Relaxed point defects in ZrSc2N3 (P-3m1)

Each is one defect in a periodic cell, named by the atoms that it adds and removes. Nearby atoms may have rearranged, and its site needn't be the most stable one. Unless it was free, the lattice is the bulk crystal's, which may come from another functional.

One N vacancy (N26Sc18Zr9), relaxed in r2SCAN:
53
Lattice="9.6013 0 0 -4.8007 8.315 0 4.8007 2.7717 7.8421" pbc="T T T"
Zr 3.206 0.009 0
Zr 6.396 0.009 0
Zr 1.61 2.772 0
Zr 4.801 2.772 0
Zr 7.991 2.772 0
Zr 3.206 5.534 0
Zr 6.396 5.534 0
Zr 4.801 8.315 0.009
N 1.596 0.922 1.328
N 4.801 0.928 1.317
N 8.005 0.922 1.328
N 0 3.69 1.322
N 3.204 3.693 1.317
N 6.397 3.693 1.317
N -1.605 6.47 1.322
N 1.605 6.47 1.322
N 4.801 6.472 1.328
Sc 3.196 1.845 2.644
Sc 6.406 1.845 2.644
Sc 9.601 1.924 2.589
Sc 1.599 4.62 2.645
Sc 4.801 4.625 2.644
Sc 8.003 4.62 2.645
Sc 0 7.389 2.645
Sc 3.134 7.353 2.589
Sc 6.467 7.353 2.589
N 4.801 2.772 3.926
N 8.006 2.763 3.921
N 11.197 2.763 3.921
N 0 5.543 3.916
N 3.205 5.551 3.921
N 6.396 5.551 3.921
N 1.61 8.315 3.921
N 7.992 8.315 3.921
Sc 3.202 3.695 5.197
Sc 6.399 3.695 5.197
Sc 9.601 3.69 5.198
Sc 1.605 6.47 5.198
Sc 7.996 6.47 5.198
Sc 0 9.241 5.197
Sc 4.801 6.391 5.253
Sc 3.134 9.277 5.253
Sc 6.467 9.277 5.253
N 4.801 4.625 6.52
N 8.005 4.621 6.525
N 11.198 4.621 6.525
N 3.204 7.393 6.514
N 6.397 7.393 6.514
N 9.601 7.387 6.525
N 1.605 10.16 6.52
N 4.801 10.158 6.514
N 7.996 10.16 6.52
Zr 4.801 8.315 7.833
